Crystal record: Zr3AuGa5 (P-62m)

Zr3AuGa5 was derived from Zr3RhGa5 (P-62m; itself a constructed crystal) by replacing Rh by Au.

Structure relaxed by r2SCAN in our DFT code. Also run on that structure: the hybrid HSE06 (our DFT code). Relaxed separately: PBEsol (our DFT code) and the machine-learned potential PET-OMat-S.

Computing times, on virtual CPUs of a shared AMD EPYC server
Method | k-points | One run
r2SCAN (our DFT code) | 6×6×8 | 91 s on 1 CPU
PBEsol (our DFT code) | 6×6×8 | 57 s on 1 CPU
LAK (VASP) | 6×6×8 | not given
HSE06 (our DFT code) | 6×6×8 | 53 s on 8 CPUs
PET-OMat-S | n/a | under 1 s on 1 CPU
One run is the wall time to compute the 9-atom cell from scratch, at fixed geometry with those k-points, plus any analysis of its bands, orbitals and charges, which differs between methods.

A machine-learned potential finds that this structure, once disturbed, distorts and gains at least 12 meV per atom. HSE06 tends to make a metal's bands too wide and its moments too large, so a GGA is often nearer to measurement. The density of states is a broadened average over interpolated bands, and can be 20% or more from the value at the Fermi level itself.

The crystal is hexagonal (P-62m). Its primitive cell in fractional coordinates:
a, b, c = 6.838, 6.838, 3.976 Å; α, β, γ = 90°, 90°, 120°
Ga 0.3333 0.6667 0.5
Ga 0.6667 0.3333 0.5
Ga 0.7368 0 0.5
Ga 0.2632 0.2632 0.5
Ga 0 0.7368 0.5
Zr 0.4052 0 0
Zr 0.5948 0.5948 0
Zr 0 0.4052 0
Au 0 0 0

Property | r2SCAN | HSE06 | PBEsol | PET-OMat-S
Formation energy (eV/atom) | −0.532 | n/a | −0.535 | −0.481
Volume per atom (Å³) | 17.89 | n/a | 17.50 | 18.28
Density of states at E_F (states/eV per atom) | 0.77 | 0.67 | 0.81 | n/a
Highest phonon at Γ (cm⁻¹) | n/a | n/a | 223 | 218

It has no band gap in r2SCAN, and the states at the Fermi level are mainly Zr d. It has none in HSE06 either.

At 0 K, PBEsol finds a vibration that is very soft or unstable.